Relaxed structures from a DFT study of these cases:
- an O vacancy near the interface of amorphous SiO2 on amorphous InGaZnO4
- an O vacancy with added H near the interface of amorphous SiO2 on amorphous InGaZnO4

They can include metastable forms and reference structures, such as a clean host or a free molecule. Learned potentials proposed many of the starting structures, and made any amorphous part.

A periodic cell (Ga20HIn20O149Si35Zn20, charge +2, net moment 1 μB), relaxed in r2SCAN:
245
Lattice="11 0 0 0 11 0 0 0 26.3236" pbc="T T T"
Si 9.29 10.148 0.104
O 7.598 10.041 0.179
O 4.622 10.333 0.268
O 6.694 1.96 0.387
O 9.749 0.612 0.458
Zn 0.48 5.845 0.527
O 1.54 7.534 0.498
Zn 8.81 2.204 0.599
O 4.616 3.825 0.563
Ga 6.25 0.23 0.705
O 2.087 2.589 0.71
O 1.931 10.475 0.774
In 5.414 5.861 0.931
O 9.593 6.051 1.038
O 6.73 7.477 1.167
O 9.974 9.1 1.17
Ga 0.848 8.865 1.836
Zn 2.982 3.974 1.924
In 8.708 7.597 1.995
In 1.764 1.112 2.153
O 9.041 3.317 2.155
O 1.067 4.858 2.202
Zn 4.474 9.578 2.42
O 6.046 10.961 2.481
O 4.281 5.535 2.671
Ga 10.652 3.777 2.849
O 2.529 8.581 2.794
O 10.833 7.614 3.133
O 0.631 10.419 3.118
O 3.416 0.065 3.211
O 6.021 3.027 3.185
O 0.465 2.225 3.415
O 3.161 2.676 3.392
Zn 7.862 2.628 3.479
Zn 3.561 7.143 3.628
Ga 5.525 4.67 3.793
Zn 0.775 6.064 3.846
O 8.133 8.634 3.758
Zn 7.353 10.406 3.836
In 4.967 1.356 3.877
O 7 5.817 3.936
O 4.993 8.452 3.985
Ga 2.174 9.982 4.101
O 8.534 0.937 4.208
O 10.264 4.736 4.478
In 10.61 0.73 4.643
Zn 6.61 7.6 4.641
O 2.378 6.288 4.932
In 9.941 8.332 4.892
Ga 2.509 2.352 5.086
O 6.076 0.08 5.213
O 1.76 0.688 5.333
In 8.348 5.226 5.425
O 4.754 4.78 5.466
O 7.318 3.342 5.626
O 2.651 9.131 5.647
O 4.247 2.085 5.847
Zn 4.916 9.493 5.754
O 10.792 9.949 5.792
O 1.785 3.679 6.203
Zn 10.797 3.749 6.19
Ga 3.088 5.059 6.239
O 0.21 7.133 6.202
O 8.584 7.261 6.202
In 7.828 1.308 6.287
O 10.049 1.958 6.318
Ga 1.953 7.636 6.469
O 6.031 7.988 6.604
Ga 5.611 3.6 6.66
O 8.177 10.375 7.017
In 1.893 10.581 7.167
O 9.466 4.933 7.278
O 3.153 6.515 7.411
O 4.216 10.247 7.441
Ga 4.461 1.071 7.517
Ga 7.559 8.665 7.48
O 6.086 1.955 7.597
Ga 10.074 6.809 7.639
Zn 9.992 10.009 7.57
O 6.508 5.01 7.686
O 3.868 3.977 7.868
Zn 5.257 6.701 7.9
O 2.708 1.317 8.095
O 1.672 8.689 8.21
Zn 10.306 1.76 8.324
Ga 2.301 3.043 8.437
Ga 8.054 4.162 8.356
O 0.27 0.088 8.481
O 8.404 2.324 8.45
O 9.284 8.331 8.479
O 0.497 3.305 8.786
O 0.369 6.228 8.919
O 6.818 9.092 9.168
Ga 6.755 1.629 9.399
In 2.335 7.013 9.431
In 4.806 9.627 9.427
O 4.44 7.582 9.538
O 5.026 0.761 9.593
Zn 4.65 4.134 9.697
Ga 10.752 4.713 9.727
O 8.891 4.831 9.932
Zn 1.016 9.667 9.91
O 6.461 3.465 10.019
O 3.071 2.978 10.245
In 8.52 9.573 10.297
O 7.709 0.535 10.575
O 3.467 5.535 10.642
O 2.938 10.091 10.649
O 10.439 10.189 10.907
In 3.357 1.084 10.988
Ga 7.385 4.78 11.048
O 6.5 6.315 10.966
O 1.462 7.971 11.207
O 0.507 4.848 11.427
Ga 4.777 6.679 11.378
H 7.48 7.467 11.384
O 9.774 2.257 11.55
Zn 2.362 4.16 11.579
O 8.172 8.095 11.755
Ga 10.697 0.697 11.899
O 1.396 1.433 12.033
In 7.816 1.962 12.119
O 5.72 1.848 12.194
O 4.681 8.347 12.253
Zn 10.431 3.72 12.642
In 0.515 6.702 12.569
In 2.699 9.115 12.642
O 7.619 4.029 12.68
O 4.676 5.418 13.137
O 3.681 0.569 13.151
O 9.694 10.747 13.442
Si 5.203 1.054 13.507
O 2.52 3.965 13.514
O 2.365 6.679 13.477
Zn 8.652 7.644 13.53
O 10.096 5.468 13.629
O 10.473 8.186 13.72
O 6.177 10.66 13.671
Ga 5.523 8.88 13.796
O 1.259 10.143 13.788
In 1.948 1.824 14.02
In 5.998 3.94 14.047
Si 3.237 5.399 13.958
O 10.863 2.546 14.16
Si 10.759 9.72 14.184
O 8.226 1.876 14.274
Zn 7.941 10.969 14.429
O 6.894 7.845 14.466
O 5.287 2.123 14.703
O 3.961 9.049 14.749
Si 9.542 2.428 15.092
Si 9.806 5.355 15.24
O 6.434 5.29 15.462
O 3.528 5.503 15.539
O 8.742 6.571 15.536
O 9.147 3.922 15.595
Si 7.1 6.69 15.681
O 10.322 9.853 15.763
O 2.221 1.916 15.978
O 0.155 5.553 16.085
O 9.857 1.418 16.313
Si 4.027 9.588 16.293
O 5.391 10.49 16.348
O 7.933 10.708 16.495
O 2.728 10.429 16.695
Si 9.581 10.89 16.76
O 4.494 3.616 17.023
Si 3.673 4.997 17.068
O 6.665 7.361 17.067
Si 2.486 0.96 17.226
Si 6.517 0.082 17.335
O 4.253 8.389 17.324
O 6.34 1.676 17.487
Si 0.649 5.426 17.628
O 2.167 4.861 17.665
Si 4.996 2.453 18.014
O 4.561 5.971 18.02
Si 5.324 7.386 17.997
O 3.802 1.367 18.1
O 1.236 0.976 18.238
O 0.589 6.929 18.237
O 9.965 10.662 18.285
O 10.638 4.461 18.449
O 6.544 10.38 18.773
Si 10.928 0.699 19.12
O 10.039 2.031 19.317
O 5.365 3.094 19.448
O 5.853 7.939 19.43
O 2.594 8.003 19.61
Si 1.115 7.345 19.704
Si 10.361 3.546 19.765
Si 5.904 9.489 19.972
O 4.353 9.848 20.273
O 3.141 4.108 20.419
O 0.154 8.422 20.436
O 0.331 0.052 20.522
O 1.214 5.995 20.575
O 0.691 3.463 20.673
Si 4.708 3.866 20.697
O 9.135 4.126 20.666
O 5.351 5.339 20.917
Si 3.324 8.746 20.857
Si 1.762 4.577 21.099
Si 0.622 9.698 21.34
O 6.702 9.742 21.334
O 2.192 9.524 21.7
O 4.04 7.601 21.757
O 4.902 2.988 22.034
Si 5.043 6.386 22.114
Si 8.806 3.988 22.249
O 7.499 3.08 22.488
O 6.466 7.016 22.495
O 1.929 4.739 22.689
O 10.846 9.79 22.73
O 8.897 8.072 22.848
Si 6.754 10.395 22.838
O 6.078 0.86 22.887
Si 6.087 2.46 22.995
O 10.131 3.43 22.986
O 8.543 5.439 22.962
O 8.344 10.637 23.1
Si 7.877 6.895 23.229
O 4.397 5.538 23.359
Si 9.438 9.5 23.419
Si 2.929 5.069 23.902
O 6.077 9.452 23.942
O 5.755 2.943 24.508
Si 10.544 3.457 24.557
O 2.394 6.362 24.737
O 0.71 2.362 24.79
O 2.955 3.704 24.783
O 7.638 6.931 24.844
O 9.681 9.473 25.008
O 2.83 9.122 25.081
O 2.971 0.951 25.163
O 10.896 4.946 25.155
O 9.11 3.202 25.317
Si 2.207 2.397 25.418
In 8.719 5.288 25.696
Si 2.762 7.609 25.712
In 6.274 8.438 25.668
Si 3.067 10.503 25.931
Si 5.918 3.276 26.079
O 4.322 7.349 26.215
O 6.861 4.601 26.315

A periodic cell (Ga20HIn20O149Si35Zn20, charge +1), relaxed in r2SCAN:
245
Lattice="11 0 0 0 11 0 0 0 26.3236" pbc="T T T"
O 6.877 4.553 0.053
Si 9.308 10.103 0.103
O 7.614 9.985 0.174
O 4.671 10.29 0.196
O 6.694 1.907 0.407
O 9.747 0.571 0.469
O 1.552 7.481 0.528
Zn 8.815 2.165 0.624
O 4.618 3.787 0.577
Zn 0.468 5.798 0.566
Ga 6.26 0.169 0.714
O 2.12 2.532 0.722
O 1.994 10.425 0.811
In 5.412 5.82 0.954
O 9.575 6.026 1.043
O 6.699 7.461 1.167
O 10 9.055 1.165
Ga 0.9 8.789 1.868
Zn 2.998 3.912 1.952
In 8.684 7.582 1.964
In 1.836 1.05 2.182
O 9.04 3.267 2.188
O 1.069 4.786 2.212
O 6.057 10.859 2.49
Zn 4.566 9.462 2.579
O 4.297 5.465 2.696
O 2.649 8.513 2.818
Ga 10.667 3.695 2.875
O 10.919 7.55 3.118
O 6 2.938 3.167
O 0.683 10.313 3.153
O 3.474 10.986 3.274
O 0.456 2.113 3.366
O 3.14 2.583 3.407
Zn 7.853 2.578 3.505
Zn 3.635 7.063 3.713
O 8.174 8.609 3.718
Ga 5.558 4.596 3.805
Zn 7.386 10.353 3.85
In 5.002 1.28 3.946
Zn 0.807 5.981 3.876
O 7.019 5.726 3.95
Ga 2.224 9.902 4.127
O 8.553 0.886 4.245
O 5.095 8.319 4.156
O 10.319 4.642 4.503
In 10.636 0.668 4.649
Zn 6.789 7.506 4.817
In 9.979 8.259 4.849
O 2.4 6.235 4.958
Ga 2.515 2.288 5.126
O 6.13 10.974 5.246
O 1.747 0.62 5.368
In 8.378 5.064 5.449
O 4.763 4.686 5.468
O 7.31 3.245 5.557
O 2.606 9.084 5.697
O 10.59 9.928 5.843
O 4.232 1.988 5.863
Zn 4.981 9.411 5.854
O 8.598 7.087 5.967
O 1.826 3.652 6.194
O 0.21 7.098 6.194
In 7.937 1.306 6.327
O 10.145 1.924 6.31
Zn 10.85 3.74 6.282
Ga 3.124 5.017 6.278
Ga 1.942 7.581 6.509
Ga 5.629 3.564 6.704
O 6.13 7.975 6.808
In 1.897 10.561 7.225
O 9.464 4.858 7.347
O 3.126 6.469 7.44
O 6.108 1.878 7.515
O 4.203 10.187 7.484
O 8.086 10.529 7.461
Ga 4.465 1.011 7.554
Ga 10.004 6.719 7.569
O 6.56 4.968 7.655
Zn 9.966 9.937 7.685
Ga 7.477 8.785 7.766
O 3.973 3.974 7.918
O 2.716 1.319 8.127
Zn 5.346 6.607 8.067
O 1.639 8.695 8.245
Zn 10.384 1.772 8.331
O 8.488 2.3 8.358
O 9.185 8.212 8.377
O 0.266 0.05 8.562
Ga 2.438 3.056 8.559
Ga 7.945 4.104 8.629
O 0.603 3.319 8.816
O 0.342 6.243 8.87
Ga 6.81 1.496 9.245
In 2.272 7.008 9.436
O 4.373 7.596 9.502
O 6.767 9.02 9.475
O 5.05 0.704 9.558
In 4.713 9.61 9.562
Ga 10.744 4.729 9.688
O 6.655 3.254 9.9
Zn 4.922 4.2 9.869
O 8.909 4.955 10
Zn 1.028 9.699 10.011
O 3.26 3.046 10.301
O 6.11 5.786 10.532
O 7.716 0.701 10.621
In 8.306 9.755 10.605
O 3.294 5.655 10.71
O 2.949 10.165 10.788
O 10.353 10.164 11.011
In 3.481 1.16 11.115
O 1.437 8.029 11.21
Ga 4.74 6.694 11.34
O 9.744 2.428 11.386
O 0.492 4.897 11.392
Ga 7.802 5.805 11.354
Zn 2.336 4.183 11.552
Ga 10.683 0.902 11.806
In 7.649 2.492 11.756
O 1.404 1.54 11.963
O 5.58 2.051 12.135
O 4.814 8.414 12.113
H 10.34 9.048 12.233
In 0.525 6.703 12.542
Zn 10.309 3.854 12.595
O 7.649 4.388 12.611
O 7.634 9.444 12.569
In 2.825 8.993 12.751
Zn 8.238 7.608 12.864
O 4.67 5.615 13.127
O 10.302 8.531 13.125
O 3.612 0.908 13.277
O 10.04 0.109 13.423
O 2.489 4.149 13.489
O 2.351 6.848 13.521
Zn 8.001 0.069 13.649
Si 5.165 1.37 13.562
Ga 5.822 9.113 13.569
O 10.19 5.567 13.682
O 6.037 10.994 13.774
O 1.38 9.939 13.889
O 8.227 1.975 13.963
In 1.912 2.068 13.997
In 6.121 4.232 14.038
Si 3.246 5.543 13.958
O 10.852 2.698 14.07
Si 10.819 9.86 14.112
O 6.921 7.813 14.391
O 4.152 9.135 14.571
O 5.299 2.497 14.685
Si 9.479 2.449 14.914
Si 9.792 5.382 15.268
O 9.079 3.934 15.478
O 3.518 5.576 15.537
O 6.439 5.426 15.587
O 10.177 9.767 15.591
O 8.799 6.592 15.679
Si 7.174 6.82 15.689
O 2.177 2.048 15.966
O 9.801 1.378 16.087
O 0.163 5.467 16.107
Si 4.069 9.661 16.127
O 5.376 10.579 16.348
O 2.754 10.521 16.482
O 7.891 10.701 16.548
Si 9.497 10.871 16.607
O 6.676 7.559 17.032
Si 2.515 1.011 17.126
O 4.515 3.702 17.058
Si 3.696 5.075 17.067
O 4.192 8.444 17.172
Si 6.519 0.146 17.314
O 6.367 1.753 17.441
Si 0.659 5.392 17.641
O 2.201 4.906 17.691
Si 5.3 7.514 17.899
O 3.828 1.401 18.01
Si 5.019 2.494 17.98
O 4.578 6.079 17.984
O 10.055 10.646 18.088
O 1.306 0.965 18.19
O 0.552 6.896 18.249
O 10.672 4.413 18.475
O 6.445 10.524 18.804
Si 10.967 0.645 18.996
O 10.072 1.969 19.26
O 5.762 8.051 19.366
O 5.366 3.062 19.459
O 2.556 8 19.611
Si 1.095 7.301 19.709
Si 10.375 3.47 19.758
Si 5.826 9.577 19.953
O 4.275 9.894 20.32
O 3.133 4.045 20.44
O 0.329 10.959 20.397
O 0.108 8.337 20.465
O 1.23 5.946 20.572
O 0.684 3.403 20.701
Si 4.706 3.837 20.697
O 9.137 4.029 20.665
O 5.32 5.326 20.905
Si 3.284 8.741 20.863
Si 1.754 4.524 21.106
Si 0.574 9.658 21.302
O 6.642 9.762 21.325
O 4.024 7.595 21.749
O 2.129 9.471 21.723
O 4.918 2.986 22.053
Si 5.02 6.374 22.099
Si 8.81 3.939 22.249
O 7.513 3.022 22.515
O 6.452 6.985 22.483
O 1.913 4.697 22.7
O 10.768 9.829 22.668
Si 6.696 10.366 22.842
O 6.032 0.837 22.941
O 8.532 5.404 22.936
O 8.88 8.041 22.864
Si 6.086 2.437 23.018
O 10.132 3.405 23.01
O 8.28 10.6 23.138
Si 7.859 6.856 23.22
O 4.376 5.527 23.351
Si 9.405 9.483 23.413
Si 2.921 5.031 23.903
O 6.021 9.392 23.922
O 5.774 2.939 24.532
Si 10.542 3.426 24.579
O 0.711 2.335 24.819
O 2.961 3.662 24.785
O 2.376 6.314 24.754
O 7.609 6.878 24.839
O 9.705 9.455 24.994
O 2.823 9.072 25.098
O 2.964 0.903 25.162
O 10.886 4.917 25.18
O 9.11 3.166 25.341
Si 2.217 2.356 25.429
In 8.709 5.256 25.698
Si 2.759 7.558 25.723
In 6.234 8.411 25.66
Si 3.1 10.457 25.934
Si 5.928 3.235 26.11
O 4.318 7.288 26.213

A periodic cell (Ga20HIn20O149Si35Zn20, charge +3), relaxed in r2SCAN:
245
Lattice="11 0 0 0 11 0 0 0 26.3236" pbc="T T T"
O 6.887 4.583 0.001
Si 9.326 10.115 0.104
O 7.632 10.021 0.194
O 4.672 10.307 0.224
O 6.733 1.944 0.411
O 9.806 0.573 0.467
Zn 8.872 2.159 0.476
Zn 0.489 5.843 0.496
O 1.575 7.512 0.497
O 4.652 3.79 0.583
Ga 6.273 0.203 0.694
O 2.109 2.537 0.696
O 1.993 10.42 0.777
In 5.435 5.844 0.928
O 9.598 6.051 1.008
O 6.69 7.503 1.174
O 10.017 9.069 1.163
Ga 0.918 8.821 1.819
Zn 3.028 3.927 1.889
In 8.68 7.602 1.917
O 9.133 3.31 2.027
In 1.824 1.054 2.136
O 1.131 4.824 2.143
Zn 4.556 9.517 2.506
O 6.062 10.939 2.48
O 4.324 5.504 2.681
Ga 10.738 3.723 2.769
O 2.667 8.545 2.796
O 10.963 7.566 3.08
O 0.685 10.348 3.116
O 3.469 0.031 3.244
Zn 7.917 2.513 3.204
O 6.103 2.993 3.28
O 0.497 2.16 3.354
O 3.194 2.644 3.378
Zn 3.677 7.114 3.681
O 8.202 8.662 3.675
Ga 5.577 4.662 3.799
Zn 0.889 6.017 3.78
Zn 7.401 10.395 3.806
In 5 1.332 3.903
O 7.041 5.801 3.857
O 5.123 8.398 4.119
Ga 2.223 9.933 4.089
O 8.55 0.966 4.172
O 10.388 4.657 4.414
In 10.625 0.722 4.615
Zn 6.82 7.575 4.768
In 10.017 8.291 4.782
O 2.427 6.28 4.944
Ga 2.528 2.319 5.071
O 6.17 0.072 5.227
In 8.48 5.134 5.226
O 1.733 0.673 5.326
O 4.798 4.781 5.471
O 2.625 9.131 5.669
O 4.242 2.029 5.828
O 7.363 3.448 5.831
Zn 5.012 9.482 5.798
O 10.637 9.96 5.76
O 8.631 7.118 5.903
O 1.812 3.663 6.181
Zn 10.844 3.728 6.197
Ga 3.123 5.052 6.245
O 0.24 7.158 6.186
In 7.827 1.365 6.255
O 10.042 1.962 6.297
Ga 1.976 7.62 6.481
Ga 5.628 3.667 6.729
O 6.15 8.04 6.766
O 9.492 4.943 7.236
In 1.901 10.586 7.158
O 8.095 10.582 7.339
O 3.17 6.519 7.433
O 4.253 10.23 7.442
Ga 4.477 1.066 7.51
Ga 10.026 6.807 7.536
O 6.079 1.996 7.582
Zn 9.947 10.008 7.555
Ga 7.467 8.877 7.743
O 3.86 3.985 7.819
O 6.414 5.034 7.882
Zn 5.273 6.74 7.979
O 2.712 1.313 8.066
O 1.694 8.714 8.236
Zn 10.29 1.761 8.302
Ga 8.07 4.199 8.265
O 9.195 8.299 8.343
O 0.257 0.083 8.445
Ga 2.301 3.037 8.405
O 8.41 2.369 8.475
O 0.492 3.325 8.754
O 0.328 6.278 8.887
Ga 6.777 1.661 9.365
In 2.304 7.026 9.447
O 5.048 0.765 9.521
O 6.801 9.135 9.453
In 4.75 9.663 9.489
Zn 4.661 4.213 9.648
O 4.411 7.63 9.569
Ga 10.721 4.751 9.68
O 8.855 4.811 9.904
Zn 0.989 9.701 9.877
O 6.384 3.402 10.096
O 3.114 3.04 10.161
In 8.513 9.667 10.537
O 7.65 0.582 10.627
O 3.431 5.571 10.638
O 2.901 10.249 10.69
O 10.456 10.318 10.919
In 3.53 1.216 11.015
Ga 7.342 4.732 11.021
O 6.474 6.29 11.005
O 1.423 8.064 11.212
H 7.716 7.325 11.288
O 0.479 4.871 11.379
Ga 4.749 6.698 11.411
Zn 2.303 4.115 11.537
O 8.498 7.857 11.614
O 9.783 2.167 11.675
Ga 10.991 0.793 11.859
O 1.553 1.777 11.969
O 5.458 1.693 12.134
In 7.755 1.897 12.186
O 4.565 8.388 12.25
In 0.463 6.723 12.54
Zn 10.425 3.715 12.632
In 2.597 9.278 12.626
O 7.51 3.933 12.664
O 4.636 5.497 13.136
O 3.489 0.492 13.327
O 0.717 10.54 13.384
Si 5.032 1.005 13.544
O 2.495 4.039 13.495
O 2.313 6.741 13.451
Zn 8.601 7.943 13.522
O 8.98 10.056 13.476
O 10.121 5.426 13.591
O 5.991 10.637 13.702
O 10.599 8.143 13.844
Ga 5.362 8.855 13.828
Si 3.186 5.479 13.945
In 1.923 1.981 14.063
In 5.916 4 14.054
Si 10.474 9.736 14.106
O 10.823 2.516 14.195
O 8.239 1.737 14.269
O 6.792 7.862 14.403
O 5.244 2.152 14.649
Zn 7.668 10.906 14.609
O 3.802 9.068 14.78
Si 9.477 2.44 15.101
Si 9.745 5.38 15.18
O 8.684 6.616 15.431
O 9.03 3.953 15.481
O 6.384 5.318 15.466
O 3.494 5.548 15.524
Si 7.049 6.727 15.628
O 10.321 10.084 15.695
O 2.203 2.001 16.016
O 0.057 5.547 16.088
Si 3.943 9.625 16.324
O 9.729 1.546 16.419
O 5.34 10.496 16.365
O 7.885 10.719 16.584
O 2.662 10.496 16.71
Si 9.536 10.986 16.787
O 4.456 3.647 17.007
O 6.603 7.42 17.004
Si 3.629 5.03 17.054
Si 2.443 1.03 17.256
O 4.184 8.421 17.341
Si 6.447 0.105 17.381
O 6.288 1.704 17.462
O 2.12 4.884 17.633
Si 0.588 5.421 17.619
Si 4.961 2.495 18.012
O 4.528 6 17.998
Si 5.285 7.417 17.975
O 3.771 1.406 18.121
O 1.192 1.067 18.258
O 0.535 6.915 18.251
O 9.971 10.678 18.281
O 10.604 4.43 18.437
O 6.464 10.435 18.824
Si 10.905 0.719 19.147
O 9.981 2.021 19.381
O 5.359 3.125 19.437
O 5.836 7.956 19.403
O 2.558 7.981 19.625
Si 1.075 7.328 19.716
Si 10.336 3.545 19.773
Si 5.862 9.487 19.996
O 4.312 9.827 20.306
O 3.136 4.121 20.417
O 0.118 8.412 20.443
O 0.349 0.041 20.517
O 1.179 5.984 20.595
O 0.686 3.451 20.653
Si 4.702 3.879 20.698
O 9.126 4.167 20.67
O 5.352 5.347 20.918
Si 3.288 8.716 20.878
Si 1.747 4.565 21.097
Si 0.601 9.685 21.344
O 6.683 9.719 21.346
O 2.159 9.484 21.73
O 4.021 7.578 21.771
O 4.907 2.998 22.033
Si 5.035 6.375 22.125
Si 8.805 3.995 22.249
O 7.508 3.071 22.485
O 6.453 7.01 22.516
O 1.925 4.699 22.692
O 10.816 9.804 22.724
O 8.886 8.06 22.85
Si 6.732 10.389 22.84
O 6.066 0.858 22.867
O 10.156 3.443 22.946
Si 6.092 2.455 22.986
O 8.53 5.425 23.011
O 8.318 10.624 23.127
Si 7.864 6.892 23.246
O 4.397 5.513 23.364
Si 9.422 9.489 23.42
Si 2.93 5.035 23.898
O 6.04 9.459 23.946
O 5.781 2.916 24.516
Si 10.567 3.451 24.514
O 2.386 6.326 24.736
O 0.72 2.346 24.772
O 2.973 3.673 24.788
O 7.63 6.938 24.864
O 9.692 9.445 25.004
O 2.978 0.912 25.146
O 10.906 4.928 25.145
O 2.859 9.087 25.064
O 9.112 3.191 25.238
Si 2.219 2.36 25.401
In 8.732 5.274 25.658
Si 2.782 7.575 25.692
In 6.244 8.442 25.658
Si 3.11 10.465 25.91
Si 5.949 3.254 26.082
O 4.337 7.303 26.188

A periodic cell (Ga20HIn20O149Si35Zn20, charge +3), relaxed in r2SCAN:
245
Lattice="11 0 0 0 11 0 0 0 26.3236" pbc="T T T"
O 6.903 4.568 0.013
Si 9.349 10.097 0.092
O 4.75 10.317 0.082
O 7.656 10.008 0.193
O 9.844 0.556 0.426
Zn 8.905 2.139 0.426
O 6.762 1.926 0.46
Zn 0.477 5.835 0.489
O 1.579 7.509 0.505
O 4.672 3.76 0.593
Ga 6.292 0.177 0.713
O 2.133 2.517 0.69
O 2.096 10.418 0.795
In 5.436 5.834 0.922
O 9.578 6.053 0.97
O 6.66 7.516 1.149
O 10.033 9.064 1.169
Ga 0.937 8.78 1.847
Zn 3.037 3.895 1.893
In 8.652 7.608 1.86
O 9.164 3.247 2.012
In 1.887 1.02 2.148
O 1.129 4.781 2.117
O 6.044 10.848 2.492
Zn 4.591 9.436 2.646
O 4.322 5.452 2.678
Ga 10.77 3.647 2.751
O 2.72 8.503 2.833
Zn 7.927 2.436 3.149
O 10.993 7.533 3.073
O 0.721 10.3 3.122
O 6.117 2.899 3.336
O 3.489 10.978 3.325
O 0.533 2.096 3.374
O 3.208 2.595 3.395
O 8.181 8.605 3.644
Zn 3.691 7.043 3.721
Ga 5.546 4.573 3.8
O 7.008 5.7 3.841
Zn 0.881 5.963 3.763
Zn 7.408 10.335 3.826
In 5.024 1.252 3.978
Ga 2.229 9.881 4.139
O 8.543 0.916 4.171
O 5.143 8.3 4.253
O 10.41 4.571 4.39
In 10.62 0.658 4.622
Zn 6.843 7.476 4.824
In 9.978 8.23 4.753
O 2.417 6.198 4.927
Ga 2.515 2.239 5.076
In 8.483 5.022 5.157
O 6.203 10.979 5.286
O 1.706 0.602 5.386
O 4.77 4.659 5.478
O 2.602 9.069 5.72
O 8.584 7.006 5.816
O 10.534 9.905 5.761
O 4.201 1.914 5.868
O 7.379 3.372 5.922
Zn 5.046 9.369 5.941
O 0.18 7.089 6.128
O 1.838 3.571 6.241
Zn 10.865 3.652 6.176
In 7.832 1.285 6.29
O 10.042 1.896 6.306
Ga 3.119 5.006 6.266
Ga 1.904 7.544 6.457
Ga 5.628 3.639 6.792
O 6.19 7.99 6.954
O 9.533 4.865 7.155
In 1.896 10.525 7.229
O 2.939 6.397 7.456
Ga 9.998 6.721 7.499
O 4.242 10.192 7.53
O 8.113 10.594 7.5
Ga 4.435 1.024 7.56
O 6.032 1.934 7.647
Zn 9.97 9.905 7.607
O 3.898 3.924 7.883
O 6.5 4.978 7.858
Ga 7.491 8.896 7.858
O 2.691 1.257 8.19
Ga 8.124 4.103 8.155
O 1.562 8.676 8.244
Zn 10.267 1.69 8.319
O 9.181 8.191 8.296
Ga 2.284 3.019 8.377
Zn 5.692 6.704 8.426
O 0.236 0.032 8.517
O 8.398 2.301 8.493
O 0.475 3.267 8.742
O 0.272 6.238 8.886
Ga 6.72 1.658 9.409
In 2.248 6.993 9.389
O 4.308 7.639 9.534
Ga 10.712 4.689 9.644
O 6.786 9.076 9.585
In 4.708 9.646 9.606
O 4.974 0.748 9.711
Zn 4.629 4.139 9.739
O 8.859 4.838 9.789
Zn 0.873 9.63 9.95
O 6.395 3.393 10.134
O 3.011 3.012 10.217
O 6.267 6.218 10.505
O 3.363 5.58 10.65
O 2.805 10.092 10.731
O 7.547 0.702 10.759
In 8.243 9.778 10.837
In 3.179 1.105 10.943
Ga 7.355 4.852 10.878
O 10.275 10.209 10.966
O 1.36 7.993 11.228
Ga 4.718 6.717 11.339
O 0.453 4.83 11.365
O 9.71 2.321 11.517
Zn 2.321 4.168 11.555
Ga 10.629 0.773 11.898
O 1.302 1.511 12.033
In 7.737 2.241 12.119
O 4.736 8.435 12.103
O 5.684 2.3 12.451
In 0.544 6.628 12.492
Zn 10.382 3.761 12.613
O 7.638 4.332 12.609
In 2.752 9.06 12.705
O 7.688 9.169 12.789
O 3.608 0.84 13.074
O 4.634 5.578 13.095
O 2.457 4.123 13.493
O 2.323 6.828 13.53
O 9.858 10.891 13.512
Si 5.086 1.294 13.603
O 10.123 5.564 13.611
Ga 5.733 9.037 13.564
O 6.045 10.94 13.647
Zn 8.463 7.836 13.845
O 1.367 10.145 13.836
In 5.909 3.999 13.948
In 1.947 1.976 14.019
Si 3.222 5.526 13.96
O 10.518 8.256 14.028
O 10.841 2.651 14.149
O 8.215 1.928 14.221
Zn 7.915 10.974 14.203
Si 10.883 9.935 14.319
O 4.061 9.175 14.535
O 6.576 7.711 14.588
O 5.031 2.296 14.849
H 10.776 7.795 14.851
Si 9.511 2.483 15.065
Si 9.741 5.406 15.203
O 8.618 6.6 15.439
O 6.42 5.123 15.516
O 3.532 5.549 15.533
O 9.117 3.982 15.564
Si 6.935 6.584 15.724
O 10.424 9.989 15.869
O 2.075 1.907 15.99
O 0.038 5.77 16.074
Si 4.081 9.615 16.117
O 9.824 1.517 16.31
O 5.415 10.533 16.26
O 7.933 10.762 16.406
O 2.766 10.425 16.555
Si 9.533 0.005 16.788
O 4.399 3.664 17.111
Si 3.587 5.035 17.082
O 4.311 8.367 17.093
Si 2.463 0.913 17.181
O 6.656 7.157 17.186
Si 6.513 0.131 17.261
O 6.313 1.719 17.437
O 2.046 4.881 17.571
Si 0.575 5.541 17.612
O 3.781 1.343 18.038
Si 4.957 2.456 18.006
Si 5.252 7.398 17.981
O 4.383 6.044 18.068
O 1.233 0.82 18.221
O 0.632 7.039 18.22
O 9.847 10.764 18.323
O 10.533 4.609 18.422
O 6.545 10.413 18.694
Si 10.911 0.733 19.127
O 10.101 2.123 19.246
O 5.747 8.022 19.389
O 5.356 3.029 19.465
O 2.648 8.159 19.559
Si 10.326 3.643 19.722
Si 1.201 7.44 19.68
Si 5.918 9.562 19.928
O 4.399 9.973 20.32
O 3.135 4.03 20.409
O 0.206 8.472 20.427
O 1.381 6.083 20.522
O 0.268 0.11 20.555
O 0.658 3.598 20.614
O 9.09 4.162 20.645
Si 4.707 3.841 20.696
O 5.293 5.347 20.87
Si 3.365 8.85 20.852
Si 1.794 4.625 21.064
Si 0.639 9.752 21.344
O 6.786 9.771 21.256
O 4.049 7.657 21.725
O 2.217 9.617 21.687
O 4.934 3.018 22.067
Si 5.027 6.411 22.064
Si 8.813 3.997 22.235
O 6.479 6.992 22.415
O 7.531 3.064 22.494
O 1.935 4.747 22.663
O 10.875 9.77 22.742
O 6.108 0.845 22.849
O 8.904 8.051 22.833
Si 6.799 10.386 22.78
O 10.177 3.457 22.918
Si 6.12 2.441 22.997
O 8.538 5.427 23.005
O 8.381 10.626 23.097
Si 7.855 6.899 23.211
O 4.389 5.575 23.328
Si 9.459 9.471 23.409
O 6.12 9.401 23.845
Si 2.938 5.064 23.878
O 5.819 2.872 24.54
Si 10.58 3.466 24.49
O 2.376 6.336 24.733
O 0.736 2.37 24.762
O 2.985 3.696 24.768
O 7.582 6.933 24.825
O 9.702 9.407 24.998
O 2.983 0.921 25.115
O 10.904 4.945 25.121
O 2.862 9.088 25.052
O 9.122 3.195 25.208
Si 2.238 2.373 25.389
In 8.721 5.283 25.607
In 6.209 8.467 25.623
Si 2.78 7.581 25.69
Si 3.156 10.476 25.877
Si 5.978 3.229 26.103
O 4.332 7.295 26.18
